Relaxed crystal structures

AlGeTe (R-3m), relaxed in HSE06:
{"group": "R-3m", "cell": {"a": 4.068, "c": 37.574}, "sites": [["Al", "6c", 0, 0, 0.2432], ["Ge", "6c", 0, 0, 0.1776], ["Te", "6c", 0, 0, 0.3901]]}

GaGeTe (R-3m), relaxed in HSE06:
{"group": "R-3m", "cell": {"a": 4.072, "c": 36.963}, "sites": [["Ga", "6c", 0, 0, 0.2437], ["Ge", "6c", 0, 0, 0.1775], ["Te", "6c", 0, 0, 0.3891]]}
